Relaxed structures: P4/nmm PaAs2(001) on Fm-3m Fe3Al(100)

1 cell of PaAs2(001) on 1 of Fe3Al(100), with [010] along [011]; the film is strained by +1.8% and +1.8% in the plane and −1.2% along its normal. The learned potential PET-MAD placed the film on the substrate, for up to three pairs of terminations. DFT then relaxed up to 6 Å on each side of the interface, with the rest of the substrate held and the rest of the film rigid, and the same atoms of each slab alone.

The interface (4 Al, 8 As, 12 Fe and 4 Pa atoms), relaxed in r2SCAN+rVV10:
28
Lattice="4.0691 0 0 0 4.0691 0 0 0 38.4" pbc="T T F"
Fe 0 0 6.51
Al 2.035 2.035 6.51
Fe 2.035 0 7.949
Fe 0 2.035 7.949
Al 0 0 9.387
Fe 2.035 2.035 9.387
Fe 2.035 0 10.826
Fe 0 2.035 10.826
Al 2.035 2.034 12.272
Fe 0.001 4.069 12.267
Fe 0.002 2.033 13.724
Fe 2.036 4.068 13.724
Fe 2.037 2.033 15.148
Al 0.002 4.067 15.172
Fe 0.004 2.032 16.607
Fe 2.038 4.066 16.607
As 2.04 2.031 17.953
Pa 0.006 4.065 18.735
As 0.01 2.028 21.046
As 2.043 4.062 21.046
Pa 2.044 2.027 23.282
As 0.011 4.061 23.932
As 2.049 2.026 26.196
Pa 0.016 4.06 26.848
As 0.006 2.019 29.088
As 2.053 4.056 29.089
Pa 2.042 2.032 31.28
As 0.005 4.064 32.008

The strained slab of P4/nmm PaAs2(001) alone (8 As and 4 Pa atoms), relaxed in r2SCAN+rVV10:
12
Lattice="4.0691 0 0 0 4.0691 0 0 0 28" pbc="T T F"
As 2.044 2.03 7.005
Pa 0.009 4.066 7.758
As 0.007 2.031 9.961
As 2.046 4.065 9.961
Pa 2.044 2.031 12.216
As 0.01 4.066 12.866
As 2.048 2.03 15.13
Pa 0.015 4.064 15.782
As 0.006 2.023 18.022
As 2.052 4.061 18.023
Pa 2.042 2.036 20.215
As 0.005 4.068 20.942
